Relaxed structures from a DFT study of Al on Hf's site in a stack of monoclinic HfO2(010) between Mo(110) electrodes with 5.6 more O per nm²

They can include metastable forms and reference structures, such as a clean host or a free molecule. Learned potentials proposed many of the starting structures, and made any amorphous part.

A periodic cell (AlHf55Mo75O124), relaxed in r2SCAN:
255
Lattice="10.59 0 0 -1.6816 10.0883 0 -0.1836 -0.7258 30.254" pbc="T T T"
Mo 7.867 5.635 0.014
Mo 7.565 0.486 0.11
Mo 4.98 2.48 0.055
Mo 7.637 3.078 0.095
Mo -0.207 3.817 0.131
Mo -0.061 6.446 0.083
Mo 8.122 8.334 0.061
Mo 0.207 9.098 0.117
Mo 3.756 3.427 2.147
Mo 3.997 6.112 2.133
Mo 4.229 8.779 2.127
Mo 0.776 0.031 2.164
Mo 3.486 0.712 2.179
Mo 6.182 1.377 2.16
Mo 1.027 2.706 2.184
Mo 1.298 5.435 2.23
Mo 6.666 6.774 2.221
Mo -1.175 7.41 2.232
Mo 1.532 8.091 2.217
Mo 6.992 9.483 2.157
Mo 8.963 2.08 2.251
Mo 6.452 4.096 2.253
Mo 9.137 4.763 2.255
Mo 7.422 0.398 4.401
Mo 10.117 1.057 4.41
Mo 2.257 1.737 4.394
Mo 4.955 2.407 4.385
Mo 7.67 3.087 4.404
Mo -0.195 3.753 4.446
Mo 2.518 4.445 4.398
Mo 5.199 5.093 4.417
Mo 7.932 5.767 4.445
Mo 2.779 7.129 4.416
Mo 5.486 7.786 4.399
Mo 8.201 8.464 4.438
Mo 0.31 9.123 4.429
Mo 3.035 9.8 4.377
Mo 0.052 6.431 4.451
Mo 6.215 1.371 6.533
Mo 3.506 0.736 6.603
Mo 8.927 2.052 6.636
Mo 1.068 2.752 6.559
Mo 6.414 4.08 6.585
Mo 6.684 6.764 6.636
Mo 1.533 8.123 6.638
Mo 4.259 8.805 6.626
Mo 6.964 9.432 6.643
Mo 0.785 0.021 6.663
Mo 3.736 3.428 6.661
Mo 9.17 4.758 6.651
Mo 1.279 5.446 6.68
Mo 3.977 6.12 6.669
Mo -1.188 7.415 6.697
Mo 10.228 1.278 8.709
Mo 5.044 2.347 8.737
Mo 7.588 2.913 8.74
Mo 3.072 9.826 8.658
Mo 2.248 1.714 8.808
Mo 2.416 4.303 8.836
Mo 7.88 5.615 8.771
Mo 0.271 9.179 8.759
Mo 7.43 0.371 8.876
Mo -0.202 3.891 8.895
Mo 5.285 5.103 8.854
Mo 2.719 7.218 8.9
Mo 5.449 7.759 8.884
Mo 8.027 8.412 8.909
Mo 0.073 6.529 8.97
O 9.36 0.06 10.005
O 3.548 5.444 10.075
O 9.425 5.406 10.225
O -0.915 8.118 10.232
O 2.389 2.907 10.542
O 6.81 7.834 10.541
O 2.106 0.257 10.629
O -0.245 2.483 10.566
O 6.554 5.208 10.58
O 1.364 7.102 10.631
O 4.082 7.884 10.553
O 5 2.759 10.698
O 7.788 2.838 10.716
O 7.089 0.297 10.973
Hf 3.629 1.472 11.535
Hf 8.838 1.301 11.641
Hf 8.018 6.453 11.629
Hf 2.898 6.45 11.757
Hf 0.954 3.434 11.981
Hf 6.351 3.589 11.993
Hf 0.224 8.691 11.952
Hf 5.516 8.682 12.073
O 2.022 9.717 12.504
O 2.605 4.679 12.627
O 7.973 4.753 12.736
O 7.259 9.629 12.817
O -1.256 7.398 12.943
O 6.591 7.094 12.965
O -0.403 2.239 13.081
O 2.248 2.193 13.051
O 4.887 2.259 13.117
O 4.058 7.386 13.126
O 7.563 2.249 13.172
O 1.44 7.359 13.154
O 0.055 4.76 13.306
O 5.305 4.759 13.367
O -0.681 9.757 13.45
O 6.265 -0.309 13.563
Hf 3.678 3.692 14.127
Hf 8.978 3.685 14.133
Hf 2.836 8.784 14.171
Al 8.311 8.903 14.211
Hf 0.101 6.477 14.524
Hf 0.979 1.372 14.6
Hf 6.261 1.43 14.61
Hf 5.468 6.47 14.552
O 9.876 0.333 15.247
O 3.694 5.418 15.221
O 9.026 5.411 15.235
O 4.49 0.406 15.25
O 6.928 7.894 15.458
O 2.396 2.806 15.586
O 7.709 2.83 15.633
O -1.087 7.915 15.593
O 1.567 7.874 15.639
O -0.235 2.812 15.676
O 5.04 2.851 15.715
O 4.224 7.858 15.705
O 1.052 5.421 16.007
O 6.366 5.429 16.038
O 1.891 0.385 16.104
O 7.178 0.402 16.109
Hf 8.085 6.531 16.641
Hf 8.947 1.412 16.701
Hf 2.796 6.475 16.705
Hf 3.623 1.454 16.755
Hf 1.044 3.7 17.135
Hf 0.209 8.715 17.137
Hf 5.524 8.729 17.126
Hf 6.365 3.703 17.158
O 3.637 -0.306 17.827
O 8.949 -0.313 17.809
O 2.792 4.733 17.8
O 8.092 4.765 17.799
O -1.21 7.353 18.148
O -0.373 2.3 18.189
O 4.923 2.298 18.22
O 4.079 7.336 18.205
O 6.731 7.343 18.234
O 2.266 2.313 18.275
O 7.573 2.306 18.276
O 1.434 7.335 18.278
O 0.151 4.741 18.641
O 1.005 -0.316 18.668
O 6.301 -0.327 18.657
O 5.441 4.744 18.654
Hf 3.7 3.704 19.309
Hf 8.986 3.706 19.277
Hf 2.862 8.73 19.299
Hf 8.164 8.732 19.29
Hf 0.986 1.425 19.736
Hf 6.294 1.424 19.735
Hf 0.154 6.47 19.74
Hf 5.441 6.489 19.726
O 4.553 0.373 20.417
O 9.838 0.38 20.399
O 3.698 5.437 20.403
O 8.991 5.441 20.386
O 2.427 2.816 20.794
O 7.715 2.828 20.774
O 1.581 7.872 20.791
O 6.87 7.875 20.765
O -0.228 2.824 20.858
O 5.067 2.819 20.863
O -1.065 7.864 20.86
O 4.226 7.859 20.893
O 7.199 0.385 21.248
O 1.061 5.425 21.24
O 6.344 5.439 21.234
O 1.898 0.388 21.258
Hf 3.645 1.423 21.893
Hf 8.94 1.444 21.886
Hf 2.797 6.485 21.91
Hf 8.086 6.487 21.881
Hf 1.066 3.667 22.323
Hf 6.353 3.695 22.308
Hf 0.225 8.727 22.329
Hf 5.504 8.736 22.34
O 3.637 -0.297 23.039
O 8.938 -0.291 23.013
O 2.804 4.737 22.995
O 8.097 4.747 22.962
O -0.353 2.278 23.376
O 4.922 2.292 23.372
O 7.574 2.303 23.42
O 1.43 7.341 23.434
O 6.719 7.345 23.434
O -1.216 7.356 23.381
O 4.065 7.351 23.434
O 2.284 2.294 23.483
O 6.262 -0.301 23.827
O 0.161 4.732 23.809
O 5.444 4.732 23.829
O 1.029 -0.31 23.863
Hf 8.999 3.7 24.445
Hf 3.698 3.686 24.474
Hf 2.866 8.77 24.525
Hf 8.18 8.759 24.464
Hf 6.271 1.455 24.903
Hf 0.162 6.442 24.9
Hf 5.452 6.457 24.929
Hf 1.028 1.403 24.981
O 3.727 5.366 25.637
O 9.004 5.43 25.569
O 9.949 0.323 25.69
O 4.606 0.367 25.736
O 7.682 2.877 25.893
O 1.599 7.807 25.925
O 6.931 7.874 25.913
O -0.267 2.818 25.985
O 5.078 2.829 26.015
O 2.379 2.879 26.005
O -1.024 7.854 26.093
O 4.253 7.777 26.193
O 7.291 0.346 26.274
O 1.028 5.415 26.439
O 6.397 5.481 26.421
O 2.085 0.366 26.482
Hf 8.882 1.521 27.038
Hf 2.783 6.371 27.123
Hf 8.156 6.503 27.118
Hf 3.686 1.668 27.151
Hf 0.298 8.655 27.424
Hf 5.685 8.763 27.373
Hf 6.42 3.741 27.509
Hf 0.885 3.611 27.571
O 8.078 4.837 28.235
O 7.397 2.194 28.331
O 8.708 -0.091 28.396
O -0.452 2.24 28.491
O 2.172 2.344 28.527
O 4.731 3.055 28.511
O 2.141 4.943 28.543
O 6.803 7.385 28.493
O 1.962 7.801 28.462
O -0.89 7.206 28.667
O 4.214 6.062 28.84
O 1.111 -0.281 28.94
O 3.943 0.479 28.851
O 4.502 8.786 29.041
Mo 9.927 0.372 30.081
Mo 2.133 1.002 30.211
Mo 2.183 3.66 30.24
Mo 5.016 4.456 30.179
Mo 2.492 6.337 30.175
Mo 5.397 7.065 30.18
Mo 2.67 8.994 30.199

A periodic cell (AlHf55Mo75O124), relaxed in HSE06:
255
Lattice="10.59 0 0 -1.6816 10.0883 0 -0.1836 -0.7258 30.254" pbc="T T T"
Mo 2.352 4.385 -0.002
Mo 7.872 5.647 0.038
Mo 7.597 0.493 0.124
Mo 4.978 2.49 0.086
Mo 7.645 3.081 0.115
Mo -0.053 6.469 0.107
Mo 8.114 8.316 0.084
Mo 0.199 9.117 0.149
Mo -0.173 3.822 0.159
Mo 4.011 6.11 2.143
Mo 4.231 8.783 2.133
Mo 0.786 0.035 2.169
Mo 3.494 0.713 2.191
Mo 6.188 1.379 2.165
Mo 1.029 2.705 2.202
Mo 3.766 3.43 2.153
Mo 1.31 5.442 2.244
Mo 6.67 6.772 2.238
Mo -1.162 7.405 2.238
Mo 1.537 8.089 2.228
Mo 7.004 9.485 2.156
Mo 8.973 2.079 2.26
Mo 6.47 4.091 2.264
Mo 9.148 4.765 2.254
Mo 7.427 0.399 4.406
Mo 10.114 1.058 4.41
Mo 2.263 1.74 4.399
Mo 4.963 2.409 4.385
Mo 7.679 3.096 4.396
Mo -0.188 3.749 4.443
Mo 2.524 4.451 4.397
Mo 5.205 5.088 4.414
Mo 7.943 5.765 4.442
Mo 0.057 6.429 4.446
Mo 2.793 7.138 4.416
Mo 5.498 7.785 4.395
Mo 8.214 8.467 4.437
Mo 0.316 9.122 4.428
Mo 3.043 9.799 4.37
Mo 6.226 1.372 6.515
Mo 1.078 2.748 6.546
Mo 3.522 0.738 6.599
Mo 8.937 2.057 6.628
Mo 6.424 4.081 6.579
Mo 9.18 4.761 6.646
Mo 6.691 6.762 6.607
Mo 1.543 8.127 6.627
Mo 4.263 8.813 6.629
Mo 6.97 9.428 6.64
Mo 0.793 0.023 6.66
Mo 3.752 3.426 6.656
Mo 1.298 5.44 6.652
Mo 3.987 6.115 6.654
Mo -1.176 7.416 6.676
Mo 3.093 9.829 8.635
Mo 10.214 1.289 8.685
Mo 5.065 2.339 8.719
Mo 7.588 2.9 8.73
Mo 7.89 5.626 8.741
Mo 0.283 9.188 8.719
Mo 7.461 0.396 8.845
Mo 2.254 1.726 8.78
Mo 2.429 4.303 8.803
Mo 5.298 5.124 8.833
Mo -0.189 3.892 8.86
Mo 0.078 6.55 8.942
Mo 2.716 7.214 8.873
Mo 5.469 7.721 8.868
Mo 8.023 8.403 8.885
O 9.349 0.052 9.958
O 3.553 5.453 10.034
O 9.432 5.418 10.167
O -0.886 8.124 10.159
O -0.253 2.485 10.533
O 2.383 2.911 10.516
O 6.563 5.209 10.546
O 6.808 7.837 10.52
O 4.078 7.9 10.492
O 2.116 0.256 10.594
O 1.371 7.094 10.596
O 4.994 2.758 10.669
O 7.779 2.848 10.701
O 7.102 0.297 10.938
Hf 3.616 1.477 11.502
Hf 8.83 1.311 11.603
Hf 8.001 6.441 11.609
Hf 2.9 6.449 11.722
Hf 0.948 3.439 11.949
Hf 0.229 8.692 11.917
Hf 6.342 3.588 11.971
Hf 5.52 8.691 12.044
O 2.005 9.726 12.491
O 2.595 4.686 12.602
O 7.959 4.752 12.721
O 7.252 9.638 12.794
O -1.239 7.391 12.887
O 2.239 2.204 13.028
O 6.594 7.107 12.951
O -0.408 2.245 13.054
O 4.88 2.27 13.095
O 1.443 7.365 13.127
O 4.059 7.394 13.087
O 7.556 2.255 13.153
O 0.045 4.755 13.288
O 5.29 4.766 13.341
O -0.692 9.754 13.422
O 6.253 -0.306 13.536
Hf 3.672 3.697 14.108
Hf 8.975 3.684 14.118
Hf 2.834 8.785 14.149
Al 8.31 8.922 14.183
Hf 0.096 6.477 14.498
Hf 5.462 6.471 14.535
Hf 0.974 1.37 14.578
Hf 6.255 1.427 14.592
O 9.876 0.332 15.234
O 4.494 0.402 15.241
O 3.695 5.419 15.207
O 9.028 5.41 15.22
O 6.913 7.886 15.462
O 2.393 2.8 15.571
O 7.706 2.822 15.621
O -1.094 7.907 15.57
O 1.56 7.869 15.621
O -0.238 2.801 15.662
O 5.037 2.843 15.701
O 4.217 7.851 15.687
O 1.052 5.421 15.989
O 6.368 5.425 16.017
O 1.893 0.384 16.083
O 7.179 0.4 16.093
Hf 8.078 6.529 16.628
Hf 8.939 1.409 16.694
Hf 3.616 1.451 16.743
Hf 2.786 6.473 16.693
Hf 1.039 3.703 17.124
Hf 6.361 3.706 17.148
Hf 0.204 8.718 17.123
Hf 5.518 8.729 17.116
O 3.621 -0.304 17.824
O 8.932 -0.311 17.809
O 2.777 4.736 17.797
O 8.078 4.767 17.797
O -1.219 7.363 18.139
O -0.381 2.308 18.184
O 4.914 2.304 18.214
O 4.07 7.343 18.198
O 6.722 7.35 18.233
O 2.258 2.32 18.269
O 7.564 2.315 18.272
O 1.425 7.344 18.271
O 6.285 -0.324 18.649
O 0.137 4.743 18.632
O 5.426 4.746 18.644
O 0.989 -0.313 18.656
Hf 3.695 3.706 19.307
Hf 8.981 3.709 19.275
Hf 2.856 8.733 19.296
Hf 8.159 8.735 19.289
Hf 0.98 1.422 19.736
Hf 6.287 1.421 19.734
Hf 0.148 6.468 19.739
Hf 5.435 6.485 19.727
O 4.554 0.371 20.423
O 9.842 0.378 20.407
O 3.701 5.434 20.41
O 8.995 5.438 20.393
O 2.423 2.808 20.797
O 7.714 2.82 20.778
O 1.578 7.863 20.795
O 6.869 7.866 20.771
O -0.229 2.814 20.865
O 5.065 2.811 20.867
O -1.067 7.855 20.866
O 4.224 7.851 20.897
O 7.203 0.383 21.25
O 1.063 5.422 21.241
O 6.351 5.435 21.233
O 1.902 0.384 21.258
Hf 3.64 1.42 21.901
Hf 8.936 1.441 21.895
Hf 2.791 6.48 21.918
Hf 8.082 6.484 21.891
Hf 1.062 3.668 22.333
Hf 6.352 3.695 22.316
Hf 0.223 8.728 22.34
Hf 5.501 8.738 22.347
O 8.928 -0.291 23.028
O 2.792 4.736 23.009
O 8.087 4.747 22.982
O 3.628 -0.297 23.053
O -0.36 2.286 23.394
O 4.917 2.295 23.385
O 7.568 2.309 23.432
O 1.424 7.347 23.45
O -1.221 7.363 23.398
O 4.059 7.358 23.446
O 6.713 7.351 23.446
O 2.277 2.299 23.494
O 6.253 -0.301 23.84
O 0.152 4.733 23.823
O 5.432 4.732 23.833
O 1.02 -0.309 23.876
Hf 3.695 3.683 24.487
Hf 8.996 3.7 24.465
Hf 2.862 8.772 24.541
Hf 8.176 8.764 24.481
Hf 6.268 1.451 24.923
Hf 0.16 6.438 24.925
Hf 5.448 6.452 24.942
Hf 1.027 1.399 25.006
O 9.011 5.428 25.596
O 9.953 0.323 25.711
O 3.733 5.362 25.652
O 4.612 0.365 25.759
O 7.682 2.867 25.913
O 1.603 7.796 25.95
O 6.93 7.872 25.934
O -0.268 2.81 26.024
O 5.075 2.821 26.038
O 2.383 2.862 26.021
O -1.019 7.843 26.134
O 4.258 7.765 26.215
O 7.292 0.346 26.299
O 6.404 5.477 26.431
O 2.093 0.354 26.508
O 1.031 5.41 26.468
Hf 8.879 1.516 27.069
Hf 2.788 6.358 27.146
Hf 8.143 6.5 27.14
Hf 3.68 1.669 27.179
Hf 5.681 8.761 27.401
Hf 6.415 3.742 27.54
Hf 0.311 8.644 27.462
Hf 0.874 3.614 27.618
O 8.056 4.848 28.268
O 8.693 -0.091 28.425
O 7.415 2.215 28.36
O -0.442 2.197 28.54
O 4.736 3.046 28.543
O 6.802 7.391 28.517
O 1.999 7.788 28.486
O 2.172 2.348 28.553
O 2.165 4.931 28.565
O -0.879 7.215 28.727
O 3.922 0.487 28.907
O 4.225 6.049 28.89
O 1.135 -0.281 28.974
O 4.518 8.782 29.087
Mo 9.933 0.396 30.086
Mo 2.159 1.008 30.221
Mo 5.02 4.475 30.207
Mo 2.487 6.347 30.18
Mo 5.414 7.065 30.202
Mo 2.675 8.992 30.223
